Relaxed structures from a DFT study of Al on Zr's site paired with one Zr vacancy in Al3Zr (Pm-3m)

They can include metastable forms and reference structures, such as a clean host or a free molecule. Learned potentials proposed many of the starting structures, and made any amorphous part.

A periodic cell (Al82Zr25), relaxed in r2SCAN:
107
Lattice="12.259 0 0 0 12.259 0 0 0 12.259" pbc="T T T"
Zr 4.12 0.006 0.006
Zr 8.139 0.006 0.006
Al 1.991 2.014 0.002
Al 10.267 2.016 0.002
Al 6.13 2.055 0.002
Zr 4.088 4.088 0
Zr 8.171 4.088 -0.001
Al 2.045 6.117 0.007
Al 6.13 6.13 0.003
Al 10.215 6.117 0.007
Zr 0 8.124 0
Zr 4.08 8.161 0.006
Zr 8.18 8.161 0.006
Al 6.13 10.199 0.016
Al 1.984 10.267 0.005
Al 10.275 10.266 0.005
Al 12.257 0.056 0.053
Al 1.99 0.002 2.014
Al 10.268 0.002 2.015
Al 4.076 2.046 2.046
Al 8.183 2.047 2.046
Al 6.13 4.086 2.038
Al 2.02 8.165 2.046
Al 6.13 8.169 2.044
Al 10.239 8.165 2.046
Al 4.078 10.222 2.034
Al 8.182 10.222 2.034
Al 0 10.258 1.989
Al 6.13 0.002 2.055
Al 0 2.06 2.06
Al 1.975 4.089 2.094
Al 10.284 4.089 2.094
Al 0 6.067 2.117
Al 4.075 6.117 2.055
Al 8.185 6.117 2.055
Zr 4.088 0 4.088
Zr 8.171 0 4.088
Al 6.13 2.039 4.085
Al 1.976 2.094 4.088
Al 10.284 2.095 4.088
Zr 4.09 4.08 4.079
Zr 8.17 4.08 4.079
Al 1.988 6.072 4.086
Al 6.13 6.137 4.076
Al 10.272 6.072 4.086
Zr 0 8.177 4.088
Zr 4.079 8.177 4.08
Zr 8.182 8.177 4.08
Al 2.04 10.222 4.082
Al 6.13 10.214 4.083
Al 10.22 10.222 4.082
Zr 0 12.249 4.128
Al 2.045 0.007 6.116
Al 6.13 0.003 6.129
Al 10.214 0.007 6.116
Al 0 2.117 6.067
Al 4.076 2.056 6.117
Al 8.184 2.056 6.117
Al 1.988 4.086 6.072
Al 6.13 4.076 6.136
Al 10.271 4.086 6.072
Al 0.001 6.068 6.069
Al 4.065 6.117 6.117
Al 8.194 6.117 6.117
Al 2.031 8.165 6.116
Al 6.13 8.178 6.129
Al 10.229 8.165 6.116
Al 0 10.199 6.133
Al 4.079 10.213 6.129
Al 8.181 10.213 6.129
Zr 0.001 0 8.123
Zr 4.08 0.006 8.16
Zr 8.18 0.006 8.161
Al 2.021 2.046 8.165
Al 6.13 2.044 8.169
Al 10.239 2.046 8.165
Zr 0.001 4.088 8.178
Zr 4.078 4.08 8.177
Zr 8.181 4.08 8.177
Al 2.031 6.116 8.165
Al 6.13 6.13 8.178
Al 10.229 6.116 8.165
Zr 0 8.167 8.167
Zr 4.071 8.172 8.172
Zr 8.189 8.172 8.172
Al 2.031 10.224 8.169
Al 6.13 10.214 8.158
Al 10.229 10.224 8.169
Al 6.13 0.016 10.199
Al 4.078 2.034 10.222
Al 8.181 2.034 10.222
Al 2.04 4.083 10.222
Al 6.13 4.083 10.214
Al 10.22 4.083 10.222
Al 0.001 6.134 10.199
Al 4.079 6.129 10.213
Al 8.181 6.129 10.213
Al 2.031 8.169 10.224
Al 6.13 8.159 10.214
Al 10.229 8.169 10.224
Al 4.061 10.224 10.224
Al 8.198 10.224 10.224
Al 1.984 0.004 10.266
Al 10.275 0.005 10.265
Al 0 1.989 10.257
Al 0 10.274 10.274
Zr 0 4.128 12.248

A periodic cell (Al82Zr25), relaxed in r2SCAN:
107
Lattice="12.259 0 0 0 12.259 0 0 0 12.259" pbc="T T T"
Al 1.985 1.988 0.008
Al 10.272 1.988 0.008
Al 6.128 2.059 0.001
Zr 4.08 4.083 0.003
Zr 8.176 4.084 0.003
Al 2.056 6.132 0.001
Al 6.128 6.132 0.013
Al 10.201 6.132 0.001
Zr 4.08 8.18 0.003
Zr 8.176 8.18 0.003
Al 6.128 10.204 0.001
Al 1.985 10.275 0.008
Al 10.272 10.275 0.008
Al -0.001 0.002 0.102
Al 6.128 0.002 2.048
Al 4.084 2.025 2.044
Al 8.173 2.026 2.044
Al 2.022 4.087 2.044
Al 6.128 4.083 2.042
Al 10.235 4.087 2.044
Al -0.001 6.132 2.048
Al 4.08 6.132 2.042
Al 8.177 6.132 2.042
Al 2.022 8.176 2.044
Al 6.128 8.18 2.042
Al 10.235 8.176 2.044
Al 4.084 10.238 2.044
Al 8.173 10.238 2.044
Al 1.983 0.002 2.055
Al 10.274 0.002 2.055
Al -0.001 1.986 2.055
Al -0.001 10.277 2.055
Zr 4.099 0.002 4.088
Zr 8.157 0.002 4.088
Al 1.972 1.975 4.077
Al 10.285 1.975 4.077
Al 6.128 2.053 4.084
Zr -0.001 4.103 4.088
Zr 4.077 4.08 4.081
Zr 8.18 4.08 4.081
Al 2.05 6.132 4.084
Al 6.128 6.132 4.077
Al 10.207 6.132 4.084
Zr -0.001 8.161 4.088
Zr 4.077 8.183 4.081
Zr 8.18 8.183 4.081
Al 6.128 10.21 4.084
Al 1.971 10.289 4.077
Al 10.285 10.288 4.077
Al 1.984 0.002 6.061
Al 6.128 0.002 6.136
Al 10.272 0.002 6.061
Al -0.001 1.988 6.061
Al 4.074 2.033 6.116
Al 8.183 2.033 6.116
Al 2.03 4.077 6.116
Al 6.128 4.072 6.129
Al 10.227 4.077 6.116
Al -0.001 6.132 6.136
Al 4.069 6.132 6.129
Al 8.188 6.132 6.129
Al 2.03 8.186 6.116
Al 6.128 8.191 6.129
Al 10.227 8.186 6.116
Al 4.074 10.23 6.116
Al 8.183 10.23 6.116
Al -0.001 10.276 6.061
Zr -0.001 0.002 8.145
Zr 4.08 0.002 8.165
Zr 8.177 0.002 8.165
Al 2.018 2.021 8.168
Al 6.128 2.043 8.167
Al 10.239 2.021 8.168
Zr -0.001 4.083 8.165
Zr 4.069 4.072 8.169
Zr 8.188 4.072 8.169
Al 2.04 6.132 8.167
Al 6.128 6.132 8.163
Al 10.217 6.132 8.167
Zr -0.001 8.18 8.165
Zr 4.069 8.191 8.169
Zr 8.188 8.191 8.169
Al 2.018 10.242 8.168
Al 6.128 10.22 8.167
Al 10.239 10.242 8.168
Al 6.128 0.002 10.197
Al 4.075 2.035 10.221
Al 8.182 2.035 10.221
Al 2.031 4.078 10.221
Al 6.128 4.066 10.211
Al 10.225 4.078 10.221
Al -0.001 6.132 10.198
Al 4.063 6.132 10.211
Al 8.194 6.132 10.211
Al 2.031 8.185 10.221
Al 6.128 8.197 10.211
Al 10.225 8.185 10.221
Al 4.075 10.228 10.221
Al 8.182 10.228 10.221
Al 1.979 0.002 10.282
Al 10.278 0.002 10.282
Al -0.001 1.982 10.282
Al -0.001 10.281 10.282
Zr 4.128 0.002 12.256
Zr 8.128 0.002 12.256
Zr -0.001 4.131 12.256
Zr -0.001 8.132 12.256

A periodic cell (Al82Zr25), relaxed in r2SCAN:
107
Lattice="12.259 0 0 0 12.259 0 0 0 12.259" pbc="T T T"
Al 10.265 1.99 0.015
Al 6.121 2.057 0.011
Zr 4.082 4.083 0.002
Zr 8.17 4.083 0.001
Al 2.055 6.123 0.011
Al 6.128 6.13 0.002
Al 10.197 6.131 0.001
Zr 4.081 8.171 0.001
Zr 8.176 8.178 0
Al 6.129 10.198 0.001
Al 1.988 10.267 0.015
Al 10.271 10.272 0.016
Al 12.253 12.255 0.073
Al 2.007 0.014 2.016
Al 6.125 0.003 2.045
Al 0.013 2.009 2.016
Al 8.172 2.023 2.042
Al 6.122 4.08 2.045
Al 10.225 4.085 2.042
Al 0.001 6.127 2.045
Al 4.078 6.124 2.045
Al 8.175 6.131 2.043
Al 2.022 8.174 2.042
Al 6.129 8.177 2.043
Al 10.237 8.182 2.049
Al 4.083 10.227 2.042
Al 8.181 10.239 2.049
Al 10.282 0.004 2.063
Al 4.048 2.026 2.072
Al 2.024 4.05 2.072
Al 0.002 10.284 2.063
Al 0.208 0.209 4.018
Zr 8.135 0.008 4.09
Al 10.281 1.99 4.077
Al 6.097 2.053 4.084
Zr 4.094 4.096 4.083
Zr 8.168 4.077 4.082
Zr 12.23 4.128 4.087
Al 2.051 6.098 4.084
Al 6.128 6.129 4.082
Al 10.2 6.127 4.085
Zr 0.006 8.137 4.09
Zr 4.075 8.169 4.082
Zr 8.174 8.175 4.082
Al 6.125 10.202 4.085
Al 1.989 10.283 4.077
Al 10.305 10.307 4.075
Zr 4.127 12.232 4.087
Al 10.293 0.003 6.049
Al 0.001 10.294 6.048
Al 1.995 0.017 6.073
Al 6.123 0 6.136
Al 0.015 1.996 6.073
Al 4.042 2.028 6.087
Al 8.178 2.03 6.119
Al 2.026 4.044 6.087
Al 6.122 4.067 6.128
Al 10.218 4.074 6.117
Al 4.066 6.124 6.128
Al 8.187 6.13 6.13
Al 12.257 6.125 6.136
Al 2.028 8.18 6.119
Al 6.128 8.189 6.13
Al 10.227 8.19 6.113
Al 4.072 10.22 6.117
Al 8.188 10.229 6.113
Zr 8.172 -0.001 8.17
Al 2.017 2.018 8.204
Al 6.12 2.039 8.159
Al 10.238 2.016 8.157
Zr 4.064 4.065 8.164
Zr 8.184 4.067 8.17
Zr 12.255 4.079 8.169
Al 2.037 6.122 8.159
Al 6.127 6.128 8.171
Al 10.214 6.13 8.167
Zr 4.065 8.186 8.17
Zr 8.19 8.191 8.173
Zr 12.257 8.174 8.17
Al 2.014 10.24 8.157
Al 6.128 10.216 8.167
Al 10.24 10.242 8.164
Zr 4.077 12.257 8.169
Zr 12.253 12.254 8.178
Al 6.126 0.001 10.198
Al 4.078 2.035 10.221
Al 8.173 2.033 10.221
Al 2.033 4.08 10.221
Al 6.123 4.067 10.208
Al 10.223 4.076 10.222
Al -0.001 6.128 10.198
Al 4.065 6.125 10.208
Al 8.187 6.13 10.209
Al 2.031 8.175 10.221
Al 6.129 8.188 10.209
Al 10.224 8.181 10.223
Al 4.074 10.224 10.222
Al 8.179 10.225 10.223
Al 10.275 0.002 10.287
Al 12.252 1.983 10.287
Al 0.001 10.277 10.287
Al 1.981 12.254 10.287
Al 1.996 1.997 12.234
Zr 8.122 0 12.252
Zr 12.255 4.134 12.251
Zr 12.258 8.124 12.252
Zr 4.132 12.257 12.251

A periodic cell (Al82Zr25), relaxed in r2SCAN:
107
Lattice="12.259 0 0 0 12.259 0 0 0 12.259" pbc="T T T"
Al 2.009 1.999 0.031
Al 10.249 1.999 0.031
Zr 4.083 4.082 0.003
Zr 8.175 4.082 0.003
Al 2.052 6.122 0.006
Al 6.129 6.127 0.006
Al 10.207 6.122 0.006
Zr 0 8.128 0
Zr 4.081 8.168 0.004
Zr 8.177 8.168 0.004
Al 6.129 10.191 0
Al 1.972 10.286 0.013
Al 10.286 10.286 0.013
Al 0 0.186 0.227
Al 2.03 0.013 2.042
Al 10.228 0.013 2.042
Al 4.121 2.025 2.042
Al 8.138 2.025 2.042
Al 1.994 4.035 2.042
Al 10.264 4.035 2.042
Al 6.129 4.084 2.042
Al 0 6.093 2.042
Al 4.069 6.12 2.042
Al 8.189 6.12 2.042
Al 2.02 8.175 2.042
Al 6.129 8.166 2.042
Al 10.238 8.175 2.042
Al 4.069 10.231 2.042
Al 8.189 10.231 2.042
Al 0 10.294 2.042
Al 6.129 12.249 2.042
Al -0.001 0.186 3.857
Al 2.009 1.999 4.054
Al 10.249 1.999 4.054
Al 6.129 2.059 4.089
Zr 0 4.122 4.109
Zr 4.083 4.082 4.082
Zr 8.175 4.082 4.082
Al 2.052 6.122 4.079
Al 6.129 6.127 4.079
Al 10.207 6.122 4.079
Zr 0 8.128 4.085
Zr 4.081 8.168 4.081
Zr 8.177 8.168 4.081
Al 6.129 10.191 4.085
Al 1.972 10.286 4.071
Al 10.286 10.286 4.071
Zr 4.146 12.252 4.093
Zr 8.113 12.252 4.093
Al 1.975 0 6.043
Al 10.284 0 6.043
Al 0 1.984 6.048
Al 0 10.299 6.033
Al 4.07 2.028 6.118
Al 8.189 2.028 6.118
Al 2.032 4.074 6.121
Al 6.129 4.066 6.131
Al 10.226 4.074 6.121
Al 0 6.125 6.14
Al 4.069 6.128 6.133
Al 8.19 6.128 6.133
Al 2.029 8.188 6.117
Al 6.129 8.184 6.132
Al 10.23 8.188 6.117
Al 4.069 10.223 6.118
Al 8.19 10.223 6.118
Al 6.129 12.256 6.146
Zr 0 0.005 8.172
Al 2.019 2.015 8.172
Al 6.129 2.035 8.172
Al 10.239 2.015 8.172
Zr 0 4.076 8.172
Zr 4.07 4.066 8.172
Zr 8.188 4.066 8.172
Al 2.039 6.129 8.172
Al 6.129 6.128 8.172
Al 10.219 6.129 8.172
Zr 0 8.175 8.172
Zr 4.07 8.186 8.172
Zr 8.188 8.186 8.172
Al 2.01 10.243 8.172
Al 6.129 10.215 8.172
Al 10.248 10.243 8.172
Zr 4.079 12.256 8.172
Zr 8.179 12.256 8.172
Al 4.07 2.028 10.226
Al 8.189 2.028 10.226
Al 2.032 4.074 10.223
Al 6.129 4.066 10.213
Al 10.226 4.074 10.223
Al 0 6.125 10.204
Al 4.069 6.128 10.21
Al 8.19 6.128 10.21
Al 2.029 8.188 10.227
Al 6.129 8.184 10.212
Al 10.23 8.188 10.227
Al 4.069 10.223 10.226
Al 8.19 10.223 10.226
Al 6.129 12.256 10.198
Al 1.975 0 10.3
Al 10.284 0 10.3
Al 0 1.985 10.296
Al 0 10.299 10.311
Zr 0 4.122 12.235
Al 6.129 2.059 12.254
Zr 4.146 12.252 12.25
Zr 8.113 12.252 12.25

A periodic cell (Al82Zr25), relaxed in r2SCAN:
107
Lattice="12.259 0 0 0 12.259 0 0 0 12.259" pbc="T T T"
Al 0 0.015 0.023
Zr 4.119 0.01 0.008
Zr 8.13 0.009 0.006
Al 10.27 2.009 0.007
Al 6.122 2.058 0.013
Zr 8.166 4.09 -0.001
Al 2.044 6.121 0.011
Al 6.129 6.134 0.005
Al 10.212 6.119 0.013
Zr 4.077 8.167 0.006
Zr 8.178 8.164 0.005
Al 6.128 10.201 0.01
Al 1.987 10.271 0.01
Al 10.264 10.266 0.003
Al 1.988 0.035 2.037
Al 10.261 0.005 2.011
Al 0.014 2.018 2.01
Al 8.179 2.048 2.045
Al 2.013 4.072 2.045
Al 6.124 4.085 2.038
Al 2.017 8.173 2.044
Al 6.128 8.173 2.045
Al 4.073 10.229 2.035
Al 8.179 10.226 2.035
Al 12.256 10.262 1.992
Al 6.124 0.007 2.056
Al 4.044 2.047 2.072
Al 10.296 4.083 2.102
Al 0.002 6.059 2.121
Al 4.074 6.126 2.055
Al 8.189 6.118 2.061
Al 10.238 8.162 2.051
Zr 8.161 0.009 4.088
Al 6.097 2.04 4.084
Al 10.287 2.089 4.084
Al 0.255 3.813 4.054
Zr 4.107 4.101 4.082
Zr 8.143 4.076 4.08
Al 10.298 6.046 4.085
Al 1.986 6.066 4.085
Al 6.122 6.145 4.077
Zr 0.005 8.205 4.087
Zr 4.07 8.191 4.08
Zr 8.175 8.184 4.08
Al 6.125 10.218 4.084
Al 10.212 10.232 4.083
Al 2.038 10.26 4.081
Zr 4.105 12.244 4.085
Zr 12.235 12.233 4.128
Al 2.045 0.042 6.089
Al 6.123 0.007 6.125
Al 10.206 0.009 6.117
Al 0.014 2.09 6.111
Al 4.042 2.055 6.09
Al 8.18 2.06 6.119
Al 2.007 4.076 6.109
Al 6.124 4.078 6.138
Al 10.288 4.084 6.063
Al 0 6.051 6.056
Al 4.064 6.127 6.118
Al 8.198 6.118 6.113
Al 2.027 8.169 6.117
Al 6.127 8.181 6.128
Al 10.228 8.16 6.112
Al 0 10.207 6.136
Al 4.074 10.221 6.126
Al 8.177 10.216 6.127
Zr 12.255 12.256 8.127
Zr 4.077 0.01 8.159
Zr 8.174 0.01 8.159
Al 2.024 2.043 8.207
Al 6.122 2.048 8.16
Al 10.233 2.049 8.159
Zr 4.082 4.084 8.182
Zr 8.172 4.084 8.18
Zr 12.255 4.092 8.226
Al 2.028 6.121 8.158
Al 6.128 6.135 8.176
Al 10.227 6.119 8.159
Zr 4.068 8.177 8.17
Zr 8.187 8.174 8.173
Zr 12.256 8.178 8.169
Al 2.03 10.233 8.16
Al 6.127 10.216 8.163
Al 10.222 10.226 8.171
Al 6.124 0.016 10.198
Al 4.08 2.035 10.222
Al 8.173 2.037 10.223
Al 2.05 4.09 10.222
Al 6.128 4.085 10.213
Al 10.207 4.084 10.224
Al 0.001 6.149 10.198
Al 4.077 6.134 10.212
Al 8.175 6.133 10.214
Al 2.029 8.182 10.223
Al 6.129 8.166 10.213
Al 10.224 8.18 10.223
Al 4.062 10.23 10.223
Al 8.189 10.226 10.223
Al 10.264 0.003 10.264
Al 12.252 1.981 10.262
Al 12.257 10.272 10.267
Al 1.991 12.258 10.261
Al 1.994 2.008 12.228
Zr 12.256 4.13 12.206
Zr 4.093 4.093 12.252
Zr 12.256 8.133 12.256

A periodic cell (Al82Zr25), relaxed in r2SCAN:
107
Lattice="12.259 0 0 0 12.259 0 0 0 12.259" pbc="T T T"
Zr 4.137 0.002 0.002
Zr 8.123 0.002 0.002
Al 2.026 2.026 0.022
Al 10.234 2.026 0.022
Al 2.042 6.122 0.006
Al 6.13 6.136 -0.001
Al 10.218 6.122 0.006
Zr 0 8.147 0.004
Zr 4.078 8.164 0.006
Zr 8.181 8.163 0.006
Al 6.13 10.196 0.011
Al 1.976 10.292 0.007
Al 10.284 10.292 0.007
Al 0 0.266 0.267
Al 2.026 0.023 2.025
Al 10.234 0.023 2.025
Al 4.13 2.043 2.043
Al 8.129 2.043 2.043
Al 6.13 4.095 2.028
Al 2.02 8.173 2.043
Al 6.13 8.173 2.043
Al 10.239 8.173 2.043
Al 4.069 10.225 2.032
Al 8.19 10.225 2.032
Al 0 10.285 1.982
Al 2.026 4.064 2.061
Al 10.234 4.064 2.061
Al 0 6.06 2.104
Al 4.069 6.12 2.054
Al 8.19 6.12 2.054
Al 6.13 12.25 2.058
Al 0 3.816 3.816
Al 6.13 2.028 4.095
Al 2.026 2.061 4.063
Al 10.234 2.061 4.063
Zr 4.137 4.084 4.084
Zr 8.122 4.084 4.084
Al 1.976 6.053 4.079
Al 6.13 6.149 4.075
Al 10.284 6.053 4.079
Zr 0 8.198 4.082
Zr 4.078 8.182 4.08
Zr 8.181 8.182 4.08
Al 2.042 10.223 4.08
Al 6.13 10.209 4.087
Al 10.218 10.223 4.08
Zr 0 12.231 4.114
Zr 4.1 12.251 4.094
Zr 8.16 12.251 4.094
Al 0 6.046 6.046
Al 2.042 0.006 6.122
Al 6.13 -0.001 6.136
Al 10.218 0.006 6.122
Al 0 2.104 6.06
Al 4.069 2.054 6.12
Al 8.19 2.054 6.12
Al 1.976 4.079 6.053
Al 6.13 4.074 6.149
Al 10.284 4.079 6.053
Al 4.061 6.119 6.119
Al 8.199 6.119 6.119
Al 2.026 8.164 6.117
Al 6.13 8.182 6.133
Al 10.234 8.164 6.117
Al 0 10.21 6.135
Al 4.075 10.211 6.134
Al 8.185 10.211 6.134
Zr 0 0.004 8.147
Zr 4.078 0.006 8.164
Zr 8.181 0.006 8.164
Al 2.02 2.043 8.173
Al 6.13 2.043 8.173
Al 10.239 2.043 8.173
Zr 0 4.082 8.198
Zr 4.078 4.08 8.182
Zr 8.181 4.08 8.182
Al 2.026 6.117 8.164
Al 6.13 6.133 8.182
Al 10.234 6.117 8.164
Zr 0 8.173 8.172
Zr 4.068 8.172 8.172
Zr 8.192 8.173 8.172
Al 2.026 10.228 8.181
Al 6.13 10.213 8.164
Al 10.234 10.228 8.181
Al 6.13 0.011 10.196
Al 4.069 2.032 10.225
Al 8.19 2.032 10.225
Al 2.042 4.08 10.223
Al 6.13 4.087 10.209
Al 10.218 4.08 10.223
Al 0 6.135 10.21
Al 4.075 6.134 10.211
Al 8.184 6.134 10.211
Al 2.026 8.181 10.228
Al 6.13 8.164 10.213
Al 10.234 8.181 10.228
Al 4.061 10.226 10.226
Al 8.198 10.226 10.226
Al 1.976 0.007 10.292
Al 10.284 0.007 10.292
Al 0 1.982 10.285
Al 0 10.299 10.3
Zr 0 4.115 12.231
Al 6.13 2.058 12.251
Zr 4.1 4.094 12.251
Zr 8.16 4.094 12.251

A periodic cell (Al82Zr25), relaxed in r2SCAN:
107
Lattice="12.259 0 0 0 12.259 0 0 0 12.259" pbc="T T T"
Al 6.122 2.06 0.002
Al 2.048 6.122 0.006
Al 10.2 6.133 0.004
Zr 4.074 8.173 0.015
Zr 8.183 8.173 0.013
Al 6.134 10.196 0.007
Al 1.99 10.272 0.021
Al 10.271 10.27 0.017
Al 0.007 0.008 0.061
Al 12.215 2.04 1.922
Al 1.992 0.004 2.038
Al 6.138 0.013 2.042
Al 10.266 0.001 2.014
Al 8.213 2.045 2.043
Al 1.987 4.081 2.023
Al 6.134 4.076 2.029
Al 4.069 6.113 2.042
Al 6.132 8.169 2.045
Al 4.078 10.23 2.04
Al 8.199 10.238 2.048
Al 0.003 10.262 2.038
Al 4.02 2.037 2.061
Al 10.297 4.102 2.063
Al 0.001 6.059 2.088
Al 8.195 6.116 2.052
Al 2.013 8.151 2.055
Al 10.251 8.171 2.061
Zr 1.773 2.061 4.038
Al 12.187 12.242 4.017
Zr 8.178 0.022 4.088
Al 6.145 2.052 4.085
Al 10.433 2.12 4.081
Zr 4.134 4.113 4.078
Zr 8.199 4.073 4.08
Al 1.96 5.992 4.085
Al 6.132 6.124 4.083
Al 10.278 6.061 4.085
Zr 0.018 8.137 4.09
Zr 4.077 8.156 4.083
Zr 8.172 8.162 4.082
Al 6.137 10.208 4.085
Al 2.013 10.264 4.081
Al 10.261 10.257 4.084
Zr 4.166 12.221 4.088
Al 1.96 0.029 6.062
Al 6.138 0.009 6.141
Al 10.277 0.005 6.095
Al 3.994 2.041 6.088
Al 8.221 2.05 6.114
Al 1.972 4.052 6.114
Al 6.132 4.063 6.14
Al 10.296 4.084 6.093
Al 4.056 6.108 6.127
Al 8.206 6.114 6.118
Al 12.256 6.061 6.095
Al 2.021 8.156 6.106
Al 6.129 8.178 6.128
Al 10.239 8.178 6.102
Al 4.065 10.223 6.121
Al 8.205 10.229 6.113
Al 0.003 10.273 6.078
Al 12.241 2.033 6.175
Zr 8.175 0.007 8.168
Al 2.011 2.026 8.191
Al 6.12 2.041 8.162
Al 10.247 2.032 8.177
Zr 4.076 4.079 8.184
Zr 8.178 4.077 8.175
Zr 12.24 4.108 8.24
Al 2.028 6.117 8.157
Al 6.129 6.135 8.171
Al 10.218 6.13 8.161
Zr -0.001 8.178 8.168
Zr 4.057 8.185 8.156
Zr 8.193 8.184 8.162
Al 2.017 10.244 8.16
Al 6.132 10.213 8.162
Al 10.229 10.232 8.157
Zr 12.241 12.236 8.207
Zr 4.084 12.255 8.174
Al 6.129 0.009 10.196
Al 4.079 2.034 10.217
Al 8.162 2.036 10.221
Al 2.053 4.076 10.22
Al 6.129 4.08 10.206
Al 10.197 4.091 10.22
Al 4.075 6.14 10.207
Al 8.179 6.142 10.208
Al 12.258 6.157 10.197
Al 2.03 8.184 10.222
Al 6.13 8.179 10.21
Al 10.223 8.186 10.224
Al 4.065 10.22 10.221
Al 8.19 10.223 10.225
Al 1.995 0.004 10.282
Al 0.004 1.982 10.285
Al 12.254 10.275 10.296
Al 10.274 12.257 10.297
Al 2.007 2.016 12.243
Zr 4.098 4.099 12.235
Zr 12.239 4.162 12.182
Zr 4.137 12.255 12.245
Zr 8.124 0.011 12.257
Al 10.257 2.018 12.25
Zr 8.162 4.095 12.251
Al 6.13 6.139 12.255
Zr 0.002 8.129 12.256

A periodic cell (Al82Zr25), relaxed in r2SCAN:
107
Lattice="12.259 0 0 0 12.259 0 0 0 12.259" pbc="T T T"
Al 6.121 2.057 0.002
Al 2.046 6.117 0.014
Al 6.13 6.135 0.007
Al 10.2 6.128 0.013
Zr 4.07 8.166 0.014
Zr 8.184 8.169 0.013
Al 6.133 10.191 0.001
Al 1.988 10.269 0.007
Al 10.263 10.263 0.007
Al 12.241 12.25 0.059
Al 12.22 2.045 1.924
Al 6.139 0.011 2.038
Al 8.208 2.025 2.043
Al 6.133 4.076 2.032
Al 10.272 4.095 2.046
Al 6.129 8.174 2.046
Al 4.08 10.239 2.029
Al 8.194 10.239 2.041
Al 12.252 10.279 2.03
Al 1.995 12.252 1.979
Al 10.287 12.256 2.027
Al 4.024 2.034 2.066
Al 1.97 4.062 2.078
Al 0.008 6.074 2.092
Al 4.066 6.123 2.052
Al 8.198 6.117 2.059
Al 2.009 8.193 2.054
Al 10.249 8.165 2.061
Zr 1.771 1.943 4.042
Al 12.212 4.053 4.048
Zr 8.193 0.006 4.089
Al 10.438 1.949 4.072
Al 6.148 2.038 4.086
Zr 4.151 4.112 4.08
Zr 8.184 4.056 4.078
Al 2.006 6.088 4.083
Al 6.134 6.138 4.081
Al 10.272 6.079 4.084
Zr 0.013 8.216 4.091
Zr 4.068 8.209 4.08
Zr 8.179 8.195 4.082
Al 6.135 10.219 4.084
Al 10.293 10.299 4.076
Al 1.932 10.389 4.073
Zr 4.154 12.219 4.084
Al 1.995 0.016 6.131
Al 6.138 0.013 6.143
Al 3.999 2.037 6.087
Al 8.22 2.035 6.113
Al 1.959 4.039 6.063
Al 6.133 4.064 6.138
Al 10.28 4.077 6.101
Al 0.006 6.067 6.08
Al 4.056 6.12 6.115
Al 8.21 6.115 6.109
Al 2.018 8.199 6.105
Al 6.128 8.184 6.123
Al 10.242 8.173 6.1
Al 4.068 10.233 6.13
Al 8.201 10.231 6.119
Al 12.255 10.284 6.093
Al 10.295 12.257 6.09
Al 12.241 2.053 6.18
Al 10.22 6.124 8.148
Zr 8.176 -0.001 8.169
Al 2.014 2.029 8.189
Al 6.121 2.041 8.161
Al 10.245 2.027 8.178
Zr 4.077 4.079 8.177
Zr 8.177 4.071 8.173
Al 2.028 6.114 8.15
Al 6.13 6.132 8.164
Zr 4.058 8.176 8.155
Zr 8.194 8.178 8.157
Zr 12.258 8.174 8.167
Al 2.019 10.238 8.171
Al 6.132 10.209 8.164
Al 10.23 10.228 8.172
Zr 12.238 12.231 8.2
Zr 4.087 12.254 8.183
Zr 12.245 4.098 8.252
Al 6.132 0 10.195
Al 4.08 2.036 10.219
Al 8.164 2.033 10.22
Al 2.056 4.08 10.219
Al 6.123 4.073 10.207
Al 10.193 4.088 10.219
Al 4.071 6.133 10.209
Al 8.178 6.137 10.208
Al 12.25 6.158 10.195
Al 2.029 8.177 10.222
Al 6.13 8.173 10.21
Al 10.222 8.186 10.223
Al 4.067 10.213 10.221
Al 8.189 10.216 10.222
Al 1.995 0.003 10.284
Al 0.004 1.977 10.284
Al 12.257 10.271 10.29
Al 10.268 12.251 10.291
Al 1.999 2.01 12.241
Zr 4.094 4.094 12.247
Zr 12.243 4.153 12.17
Zr 4.14 12.255 12.238
Zr 8.123 0 12.253
Al 10.263 2.002 12.251
Zr 8.164 4.084 12.255
Zr -0.001 8.126 12.255
